Relaxed surfaces of AgFe2GaTe4 (I-42m)

Miller indices refer to the conventional cell with roughly a = 6.2 Å, c = 12.2 Å. A slab's termination, or an adsorbate's site, needn't be the most stable one. Unless it was free, the lattice is the bulk crystal's, which may come from another functional.

A (112) slab (6 Ag, 12 Fe, 6 Ga and 24 Te atoms), relaxed in r2SCAN+rVV10 with the first 16 atoms held:
48
Lattice="11.464 0 0 1.6702 11.3417 0 0 0 22.3952" pbc="T T F"
Ga 4.897 0.967 10.737
Fe 0.807 2.385 10.737
Ag 8.18 3.802 10.737
Fe 4.09 5.22 10.737
Ga 11.464 6.638 10.737
Fe 7.374 8.056 10.737
Ag 3.284 9.473 10.737
Fe 10.657 10.891 10.737
Te 3.258 2.866 11.522
Te 9.825 8.536 11.522
Te 11.38 0.098 11.647
Te 6.483 5.768 11.647
Te 7.328 1.353 11.658
Te 10.728 4.289 11.658
Te 2.431 7.024 11.658
Te 5.831 9.96 11.658
Te 8.057 3.95 7.89
Te 3.16 9.621 7.89
Te 4.702 1.2 8.149
Te 0.811 2.292 8.104
Te 4.189 5.208 8.105
Te 11.269 6.871 8.149
Te 7.378 7.962 8.104
Te 10.756 10.878 8.105
Ga 9.713 2.035 8.422
Ga 4.816 7.706 8.422
Ag 1.554 4.845 8.736
Ag 8.121 10.515 8.736
Fe 2.299 0.459 9.297
Fe 5.782 3.465 9.298
Fe 8.866 6.13 9.297
Fe 12.349 9.136 9.298
Fe 7.338 1.473 14.307
Ag 3.241 2.886 14.296
Fe 10.608 4.302 14.307
Ga 6.62 5.611 14.319
Fe 2.441 7.144 14.307
Ag 9.809 8.557 14.296
Fe 5.712 9.972 14.307
Ga 1.723 11.282 14.319
Te 9.821 1.907 15.052
Te 1.491 4.913 15.09
Te 4.924 7.578 15.052
Te 8.058 10.584 15.09
Te 2.441 0.403 15.248
Te 5.814 3.315 15.245
Te 9.008 6.074 15.248
Te 12.381 8.986 15.245

A (102) slab (5 Ag, 10 Fe, 5 Ga and 20 Te atoms), relaxed in r2SCAN+rVV10:
40
Lattice="6.1353 0 0 0 17.3158 0 0 0 23.2247" pbc="T T F"
Te 1.319 6.388 6.756
Te 1.685 2.184 7.072
Te 1.481 10.688 7.231
Te 1.404 14.695 7.523
Ga 0.335 8.462 7.85
Fe 0.557 4.254 8.047
Ag 0.61 17.257 8.19
Fe 0.872 12.561 9.017
Ag 2.669 6.296 9.163
Fe 2.951 10.664 9.35
Fe 2.788 2.118 9.376
Te 4.479 4.168 9.438
Te 4.407 12.798 9.393
Te 4.463 8.526 9.472
Ga 3.034 15.056 9.464
Te 4.366 0.003 9.551
Te 1.494 10.696 11.501
Fe 5.963 0.002 11.597
Te 1.341 2.142 11.601
Ga 5.944 4.311 11.613
Te 1.342 6.479 11.621
Fe 5.964 8.62 11.629
Ag 6.018 12.969 11.613
Te 1.495 15.243 11.723
Te 4.364 8.62 13.672
Te 4.462 0.097 13.753
Te 4.475 4.455 13.786
Fe 2.785 6.507 13.847
Ga 3.031 10.883 13.766
Te 4.405 13.14 13.831
Fe 2.95 15.274 13.876
Ag 2.666 2.325 14.059
Fe 0.868 13.376 14.215
Ag 0.61 8.685 15.03
Fe 0.556 4.369 15.171
Ga 0.336 0.162 15.373
Te 1.401 11.244 15.706
Te 1.48 15.252 15.995
Te 1.679 6.439 16.149
Te 1.315 2.238 16.467

A (213) slab (5 Ag, 10 Fe, 5 Ga and 20 Te atoms), relaxed in r2SCAN+rVV10 with the first 14 atoms held:
40
Lattice="7.4925 0 0 2.512 13.4871 0 0 0 25.5085" pbc="T T F"
Te 4.984 12.354 10.802
Ag 4.981 3.259 11.182
Te 6.277 0.85 11.482
Fe 1.234 5.352 11.751
Te 2.383 3.02 12.061
Ga 4.981 7.445 12.32
Te 6.277 5.185 12.66
Fe 8.727 9.539 12.889
Te 2.472 7.24 13.077
Ag 4.981 11.632 13.458
Te 6.277 9.223 13.757
Fe 6.215 0.238 14.027
Te 2.383 11.393 14.336
Ga 2.469 2.331 14.595
Te 4.843 0.003 7.594
Te 1.059 1.695 8.088
Te 4.867 4.307 8.495
Fe 3.627 1.983 8.603
Ga 7.419 3.884 8.801
Te 1.373 5.972 9.154
Te 4.654 8.217 9.83
Ga 7.492 12.591 9.988
Ag 7.342 7.938 10.28
Te 8.777 10.289 10.374
Fe 3.649 5.691 10.519
Fe 1.251 1.144 10.625
Fe 3.668 10.15 11.509
Te 3.781 0.036 14.924
Te 7.379 2.264 15.202
Fe 5.953 4.562 15.203
Ag 2.403 6.251 15.671
Te 3.681 3.896 16.243
Fe 6.19 8.467 16.304
Te 7.273 6.218 16.626
Ga 2.553 10.428 16.842
Fe 5.762 11.91 16.899
Ag 0.459 0.541 17.081
Te 3.785 8.167 17.146
Te 7.52 10.204 17.729
Te 3.768 12.028 18.551

A (101) slab (6 Ag, 12 Fe, 6 Ga and 24 Te atoms), relaxed in r2SCAN+rVV10:
48
Lattice="6.1353 0 0 0 13.6715 0 0 0 30.8485" pbc="T T F"
Te 1.531 11.405 7.934
Te 4.383 4.765 8.053
Te 4.497 0.768 9.017
Te 1.633 7.332 9.199
Fe 0.567 9.642 9.58
Fe 3.624 3.107 9.79
Ga 5.957 5.563 9.906
Ga 3.026 12.356 9.852
Ag 6.012 12.357 9.929
Te 1.193 3.365 10.597
Te 4.325 10.059 10.611
Fe 5.978 1.256 11.208
Fe 2.823 8.057 11.382
Te 1.69 13.163 12.033
Te 4.614 6.263 12.072
Ag 3.077 4.002 12.497
Ag 0.07 10.92 12.465
Te 4.654 1.894 13.375
Te 1.51 8.786 13.502
Fe 6.093 6.793 14.14
Fe 3.124 13.622 14.171
Te 1.507 4.766 14.7
Te 4.618 11.569 14.728
Ga 0.041 2.703 15.384
Ga 3.108 9.532 15.464
Te 1.551 0.665 16.121
Te 4.574 7.468 16.148
Fe 3.025 5.441 16.709
Fe 0.057 12.284 16.678
Te 4.578 3.448 17.347
Te 1.586 10.34 17.474
Ag 3.138 1.314 18.385
Ag 0.01 8.231 18.351
Te 1.546 5.971 18.777
Te 4.758 12.743 18.816
Fe 5.891 4.176 19.467
Fe 2.911 10.978 19.641
Te 1.258 2.175 20.239
Te 4.261 8.868 20.251
Ga 2.89 6.671 20.943
Ag 2.945 13.548 20.92
Ga 6.094 13.55 20.997
Fe 0.556 9.127 21.058
Fe 3.636 2.591 21.268
Te 4.701 4.902 21.65
Te 1.429 11.466 21.832
Te 1.316 7.47 22.796
Te 4.599 0.828 22.916

A (111) slab (5 Ag, 10 Fe, 5 Ga and 20 Te atoms, net moment 0.1 μB), relaxed in r2SCAN+rVV10 with the first 16 atoms held:
40
Lattice="8.6767 0 0 -4.3383 12.9649 0 0 0 24.1308" pbc="T T F"
Ag 0 11.513 10.266
Ga 4.338 11.513 10.266
Te 2.092 0.047 10.798
Te 6.585 0.047 10.798
Fe -2.169 7.909 11.288
Fe 2.169 7.909 11.288
Te 4.338 9.314 11.705
Te 0 9.263 11.851
Ag 0 4.305 12.31
Ga 4.338 4.305 12.31
Te 2.246 5.804 12.843
Te 6.43 5.804 12.843
Fe 2.169 0.701 13.332
Fe 6.508 0.701 13.332
Te 4.338 2.106 13.75
Te 0 2.054 13.895
Te 0.104 10.792 7.508
Te 4.55 10.642 7.824
Fe 2.183 9.762 8.539
Te 2.24 7.144 8.741
Te -1.985 7.246 8.693
Fe -1.777 9.83 8.952
Ga 0.078 5.908 9.48
Te 0.158 3.331 9.635
Te 4.463 3.325 9.853
Ag 4.511 6.076 9.88
Fe 6.735 2.631 11.158
Fe 2.225 2.664 11.3
Ag 4.337 10.211 14.333
Ga -0.006 10.269 14.361
Te 2.095 11.681 14.944
Te -2.101 11.673 14.967
Fe -2.198 6.577 15.397
Fe 2.159 6.597 15.395
Te 4.298 7.842 15.822
Te 0.011 8.013 15.782
Ag 4.401 3.813 15.864
Ga -0.039 3.662 15.967
Te 2.085 4.587 17.043
Te 6.627 4.615 17.147

A (111) slab (5 Ag, 10 Fe, 5 Ga and 20 Te atoms, net moment 0.8 μB), relaxed in r2SCAN+rVV10 with the first 16 atoms held:
40
Lattice="8.6767 0 0 -4.3383 12.9649 0 0 0 24.1308" pbc="T T F"
Ag 0 11.513 10.266
Ga 4.338 11.513 10.266
Te 2.092 0.047 10.798
Te 6.585 0.047 10.798
Fe -2.169 7.909 11.288
Fe 2.169 7.909 11.288
Te 4.338 9.314 11.705
Te 0 9.263 11.851
Ag 0 4.305 12.31
Ga 4.338 4.305 12.31
Te 2.246 5.804 12.843
Te 6.43 5.804 12.843
Fe 2.169 0.701 13.332
Fe 6.508 0.701 13.332
Te 4.338 2.106 13.75
Te 0 2.054 13.895
Te 0.068 10.819 7.5
Te 4.492 10.644 7.82
Fe 2.121 9.787 8.582
Te -2.04 7.246 8.69
Te 2.183 7.164 8.731
Fe -1.826 9.84 8.904
Ga 0.032 5.92 9.471
Te 0.029 3.344 9.624
Te 4.358 3.344 9.859
Ag 4.446 6.102 9.891
Fe 2.092 2.647 11.232
Fe 6.624 2.643 11.211
Ag 4.34 10.218 14.332
Ga 0.004 10.268 14.357
Te -2.094 11.675 14.958
Te 2.098 11.683 14.955
Fe -2.194 6.569 15.396
Fe 2.169 6.61 15.396
Te 4.312 7.849 15.822
Te 0.014 8.013 15.78
Ag 4.443 3.805 15.868
Ga 0 3.671 15.962
Te 2.124 4.593 17.036
Te 6.663 4.614 17.151
